Relaxed point defects in SrAl2O4 (P21)

Each is one defect in a periodic cell, named by the atoms that it adds and removes. Nearby atoms may have rearranged, and its site needn't be the most stable one. Unless it was free, the lattice is the bulk crystal's, which may come from another functional.

One interstitial Ag atom (AgAl16O32Sr8, net moment 1 μB), relaxed in r2SCAN with the lattice free:
57
Lattice="4.6933 -0.0078 8.5127 -5.1647 -8.8395 -0.012 15.987 17.6741 -8.4608" pbc="T T T"
O 10.22 8.909 -6.272
O 12.82 10.38 -6.188
Al 9.561 7.303 -5.997
Al 11.73 11.706 -5.825
O 12.524 13.267 -5.755
O 9.975 6.915 -4.335
Sr 11.872 8.829 -4.291
O 11.148 11.371 -4.2
Sr 14.517 13.163 -4.165
O 3.453 -0.04 -2.672
Al 9.416 7.243 -2.703
O 13.889 8.81 -2.742
Al 6.482 2.847 -2.563
O 8.337 5.916 -2.331
O 13.399 11.601 -2.341
O 5.83 4.447 -2.16
O 16.196 13.288 -2.21
O 0.596 -1.552 -1.741
Al 3.9 1.323 -1.673
O 5.655 1.546 -1.697
O 10.88 7.241 -1.719
Al 14.199 10.161 -1.667
Al 6.757 5.844 -1.584
Al 17.078 14.671 -1.591
Sr -1.14 -4.384 -0.167
Sr 9.415 4.531 -0.214
O 3.513 0.97 0.005
O 13.616 9.742 -0.045
O 7.12 5.613 0.126
O 17.277 14.265 0.113
Ag 6.756 2.943 0.153
Sr 1.122 -0.044 0.255
Sr 11.315 8.672 0.289
O -0.384 -2.7 1.506
O 9.963 6.207 1.545
Al 13.967 10.256 1.622
Al 3.639 1.424 1.707
O 14.989 11.697 1.669
Al 1.339 -3.034 1.759
Al 11.668 5.801 1.762
O 4.538 2.913 1.963
O 12.507 7.264 2.277
O 2.141 -1.567 2.359
O 4.538 0.063 2.359
O 7.27 1.541 2.469
Al 3.887 -1.559 2.575
Al 6.118 2.847 2.8
O 1.635 -4.365 2.871
O 4.349 -2.045 4.196
Sr 6.255 -0.079 4.213
O 5.62 2.407 4.435
Sr 8.767 4.329 4.443
Al 3.816 -1.595 5.813
Al 0.834 -6.024 6.078
O 2.716 -2.885 6.264
O 7.747 2.802 6.377
O -0.073 -7.15 7.065

One interstitial H atom (Al24HO48Sr12, net moment 1 μB), relaxed in r2SCAN with the lattice free:
85
Lattice="0.0011 8.8155 -0.0016 4.6587 17.6301 8.4279 10.836 8.8184 -8.4387" pbc="T T T"
O 10.433 14.957 -6.987
Al 9.256 10.23 -6.831
O 10.223 11.692 -6.686
O 10.179 17.697 -6.184
Al 9.542 16.072 -5.976
O 7.288 13.233 -5.673
Al 11.721 20.469 -5.748
Sr 6.724 8.743 -4.307
O 9.979 15.634 -4.332
Sr 11.878 17.564 -4.302
O 6.029 11.23 -4.112
Sr 9.285 13.144 -4.136
O 11.197 20.055 -4.116
O 3.561 8.824 -2.772
O 8.723 17.641 -2.775
O 13.868 26.449 -2.774
Al 4.297 7.24 -2.706
Al 9.459 16.056 -2.703
Al 6.467 11.664 -2.466
Al 11.632 20.482 -2.469
O 3.19 5.951 -2.289
O 5.831 13.29 -2.26
O 8.359 14.769 -2.269
O 10.993 22.106 -2.259
O 13.524 23.58 -2.272
O 3.054 2.815 -2.234
O 8.213 11.638 -2.231
O 13.379 20.454 -2.231
Al 3.875 10.16 -1.689
O 5.772 16.093 -1.738
Al 9.036 18.981 -1.695
O 10.94 24.912 -1.744
Al 14.197 27.79 -1.703
Al 6.752 14.638 -1.608
Al 11.916 23.454 -1.611
O 5.584 10.545 -1.454
O 10.747 19.36 -1.462
Sr 4.168 13.222 -0.256
Sr 9.315 22.028 -0.26
Sr 14.47 30.843 -0.253
O 3.359 9.719 -0.069
O 8.512 18.558 -0.076
O 13.683 27.38 -0.078
O 1.862 5.414 0.078
O 6.986 14.153 0.066
O 12.154 22.968 0.062
H 1.692 3.193 0.241
Sr 11.351 26.436 0.244
Sr 1.025 8.797 0.252
Sr 6.18 17.618 0.253
O 9.921 23.772 1.44
O 4.759 14.966 1.451
Al 3.586 10.23 1.601
Al 8.75 19.045 1.596
Al 1.307 5.774 1.705
O 4.566 11.688 1.726
Al 6.468 14.581 1.686
O 9.727 20.504 1.728
Al 11.629 23.39 1.681
O 7.292 16.052 2.225
O 12.454 24.862 2.216
O 9.677 26.515 2.246
O 2.125 7.241 2.256
O 1.985 10.35 2.283
O 4.512 17.704 2.262
O 7.146 19.18 2.264
O 12.306 27.99 2.254
Al 3.875 16.079 2.469
Al 9.039 24.891 2.454
Al 6.045 20.471 2.689
Al 11.208 29.28 2.687
O 1.622 13.237 2.765
O 6.786 22.053 2.756
O 4.319 15.632 4.11
Sr 6.216 17.568 4.135
O 9.487 24.452 4.096
Sr 3.617 13.146 4.309
O 5.521 20.066 4.32
Sr 8.78 21.961 4.292
Al 3.784 16.054 5.732
Al 5.965 20.476 5.971
O 5.325 22.098 6.207
O 5.266 24.915 6.687
Al 6.249 23.464 6.818
O 5.081 19.321 6.941

One interstitial Co atom (Al24CoO48Sr12, net moment 1 μB), relaxed in r2SCAN with the lattice free:
85
Lattice="-0.0202 8.8025 0.0219 4.6292 17.6151 8.4841 10.8827 8.7568 -8.4451" pbc="T T T"
O 10.48 14.952 -6.962
Al 9.267 10.195 -6.806
O 10.209 11.669 -6.595
O 10.172 17.663 -6.108
Al 9.55 16.029 -5.947
Al 11.73 20.4 -5.701
Sr 6.735 8.701 -4.323
O 9.973 15.578 -4.303
Sr 11.865 17.497 -4.279
O 6.005 11.173 -4.119
Sr 9.312 13.093 -4.147
O 11.296 19.993 -4.036
O 3.617 8.798 -2.751
Al 4.329 7.204 -2.699
Al 9.463 16.006 -2.672
O 8.709 17.587 -2.74
O 13.865 26.456 -2.703
Al 6.448 11.635 -2.482
Al 11.612 20.46 -2.368
O 3.195 5.949 -2.26
O 8.196 11.599 -2.264
O 5.809 13.264 -2.304
O 13.531 23.616 -2.261
O 3.024 2.8 -2.234
O 8.371 14.716 -2.225
O 10.974 22.096 -2.226
O 13.309 20.525 -1.943
Al 3.852 10.144 -1.668
O 5.797 16.042 -1.739
Al 8.988 18.938 -1.663
O 10.941 24.885 -1.716
Al 6.752 14.57 -1.605
Al 11.934 23.429 -1.578
Al 14.217 27.862 -1.56
O 5.554 10.56 -1.434
O 10.682 19.354 -1.386
Sr 4.135 13.175 -0.244
Sr 9.299 21.954 -0.242
Sr 14.518 30.811 -0.167
O 3.334 9.702 -0.054
O 8.427 18.551 -0.049
O 13.692 27.265 0.011
O 1.814 5.343 0.081
O 6.941 14.01 0.052
O 12.204 22.958 0.092
Sr 0.968 8.813 0.303
Sr 6.129 17.593 0.256
Sr 11.356 26.383 0.288
O 4.752 14.935 1.455
O 9.942 23.699 1.457
Al 3.548 10.202 1.626
Al 8.728 19.004 1.62
Al 1.303 5.776 1.705
O 4.564 11.641 1.732
Al 6.452 14.498 1.66
Al 11.652 23.331 1.707
O 9.71 20.457 1.759
O 7.324 15.964 2.123
O 1.903 10.35 2.212
O 2.137 7.235 2.256
O 4.504 17.664 2.271
O 7.14 19.135 2.344
O 12.453 24.804 2.277
O 9.644 26.448 2.261
O 12.27 27.926 2.307
Al 9.039 24.809 2.445
Al 3.866 16.038 2.491
Al 6.007 20.415 2.727
Al 11.17 29.218 2.741
O 1.582 13.23 2.795
O 6.748 21.994 2.804
O 11.929 30.792 2.809
O 4.308 15.599 4.134
Sr 6.446 17.335 4.065
O 9.393 24.411 4.123
Sr 8.73 21.904 4.337
Sr 3.497 13.153 4.425
O 5.483 20.038 4.397
Co 4.118 18.751 4.652
Al 3.811 16.104 5.748
Al 5.902 20.488 6.098
O 5.295 22.132 6.202
O 5.236 24.913 6.776
Al 6.216 23.457 6.894
O 5.011 19.581 7.307

One interstitial Li atom (Al24LiO48Sr12), relaxed in r2SCAN with the lattice free:
85
Lattice="0.0077 8.8287 -0.0184 4.6837 17.6439 8.3996 10.8731 8.8558 -8.4626" pbc="T T T"
O 10.498 14.998 -7.034
Al 9.303 10.249 -6.827
O 10.272 11.723 -6.695
O 10.23 17.723 -6.186
O 7.883 7.176 -6.079
Al 9.645 16.075 -5.958
Al 11.748 20.576 -5.744
O 12.427 22.213 -5.581
Sr 6.736 8.718 -4.299
O 10.239 15.584 -4.327
Sr 11.955 17.725 -4.343
O 6.049 11.225 -4.135
Sr 9.124 13.044 -4.113
O 11.196 20.148 -4.131
Li 11.843 23.259 -4.059
O 8.846 17.659 -2.892
O 13.928 26.517 -2.83
Al 4.274 7.246 -2.711
Al 9.536 16.057 -2.736
O 13.378 23.681 -2.621
Al 6.46 11.647 -2.477
Al 11.689 20.569 -2.494
O 8.376 14.788 -2.386
O 11.073 22.229 -2.363
O 3.176 5.956 -2.257
O 5.858 13.292 -2.301
O 13.435 20.508 -2.282
O 3.07 2.834 -2.227
O 8.21 11.611 -2.231
O 5.8 16.118 -1.821
Al 9.095 18.977 -1.755
Al 14.258 27.856 -1.757
Al 3.858 10.173 -1.692
Al 6.777 14.66 -1.68
O 10.937 24.948 -1.677
Al 11.975 23.542 -1.567
O 5.574 10.54 -1.46
O 10.783 19.46 -1.49
Sr 4.186 13.206 -0.301
Sr 9.329 22.044 -0.277
Sr 14.598 30.832 -0.296
O 8.585 18.49 -0.15
O 3.304 9.801 -0.071
O 13.769 27.45 -0.117
O 7.031 14.187 -0.003
O 12.333 23.029 0.046
O 1.831 5.237 0.068
Sr 0.998 8.823 0.214
Sr 6.223 17.607 0.189
Sr 11.415 26.529 0.207
O 4.784 14.95 1.423
O 10.019 23.775 1.4
Al 8.793 19.011 1.519
Al 1.329 5.777 1.647
Al 3.595 10.265 1.595
Al 6.506 14.583 1.626
O 9.765 20.471 1.653
Al 11.727 23.404 1.666
O 4.576 11.724 1.75
O 7.337 16.054 2.146
O 7.175 19.156 2.15
O 2.148 7.233 2.225
O 4.53 17.728 2.192
O 9.735 26.518 2.194
O 12.372 27.992 2.225
O 2.01 10.455 2.313
Al 3.911 16.099 2.418
Al 9.091 24.89 2.387
Al 6.119 20.466 2.608
Al 11.233 29.264 2.62
O 6.841 22.059 2.671
O 11.976 30.844 2.677
Sr 6.284 17.562 4.039
O 4.394 15.675 4.061
O 9.462 24.465 4.052
Sr 3.817 13.13 4.166
O 5.634 20.057 4.256
Sr 8.803 21.98 4.263
O 8.21 26.471 5.643
Al 3.767 16.062 5.665
Al 6.014 20.474 5.922
O 5.34 22.093 6.12
O 5.174 24.832 6.727
Al 6.251 23.439 6.802
O 5.103 19.361 6.914

One interstitial F atom (Al24FO48Sr12, net moment 1 μB), relaxed in r2SCAN with the lattice free:
85
Lattice="0.0233 8.8586 0.001 4.74 17.7304 8.4359 10.803 8.8863 -8.3606" pbc="T T T"
O 10.415 15.087 -6.861
Al 9.245 10.304 -6.776
O 10.23 11.762 -6.626
O 10.189 17.853 -6.046
Al 9.532 16.228 -5.865
Al 11.753 20.603 -5.722
Sr 6.611 8.839 -4.291
O 9.982 15.787 -4.228
O 6.054 11.331 -4.089
Sr 9.313 13.307 -4.06
Sr 11.908 17.666 -4.149
O 11.336 20.477 -3.977
O 3.579 8.884 -2.751
Al 4.275 7.277 -2.667
O 13.973 26.641 -2.716
Al 9.396 16.158 -2.615
O 8.462 17.639 -2.646
Al 6.487 11.745 -2.452
O 3.169 5.989 -2.26
O 8.245 11.716 -2.279
O 10.783 19.125 -2.261
O 13.504 23.782 -2.302
O 3.081 2.853 -2.225
O 5.834 13.356 -2.226
O 8.366 14.812 -2.207
O 13.491 20.594 -2.144
Al 11.722 20.678 -2.144
O 11.021 22.308 -2.137
Al 9.035 19.061 -1.84
Al 3.905 10.23 -1.678
O 5.756 16.138 -1.674
O 10.911 25.127 -1.673
Al 6.755 14.693 -1.561
Al 14.326 27.967 -1.629
Al 11.93 23.695 -1.549
O 5.631 10.59 -1.449
F 11.486 20.498 -0.332
Sr 4.169 13.29 -0.236
Sr 9.376 22.131 -0.152
Sr 14.493 31.078 -0.155
O 3.374 9.817 -0.061
O 8.865 18.859 -0.115
O 13.832 27.491 -0.008
O 1.822 5.368 0.086
O 7.006 14.189 0.101
O 12.302 23.357 0.121
Sr 6.285 17.716 0.233
Sr 11.429 26.713 0.25
Sr 1.049 8.831 0.259
O 4.784 15.019 1.463
O 9.987 23.903 1.5
Al 3.628 10.28 1.611
Al 8.837 19.224 1.611
Al 1.321 5.816 1.702
Al 6.492 14.65 1.707
Al 11.714 23.61 1.742
O 4.573 11.758 1.762
O 9.708 20.709 1.925
O 7.174 19.293 2.133
O 7.323 16.137 2.206
O 4.583 17.785 2.234
O 9.699 26.674 2.242
O 2.166 7.265 2.26
O 2.021 10.396 2.298
O 12.5 25.077 2.349
O 12.367 28.174 2.289
Al 3.939 16.163 2.472
Al 9.089 25.038 2.472
O 1.684 13.294 2.736
Al 6.109 20.581 2.673
Al 11.309 29.502 2.718
O 6.831 22.17 2.785
O 12.078 31.074 2.754
O 4.434 15.742 4.105
Sr 6.289 17.665 4.122
O 9.518 24.62 4.125
Sr 3.673 13.222 4.313
O 5.654 20.14 4.314
Sr 8.862 22.097 4.288
Al 3.865 16.153 5.719
Al 6.076 20.587 5.964
O 5.403 22.198 6.2
O 5.322 25.007 6.742
Al 6.312 23.56 6.844
O 5.24 19.413 6.949
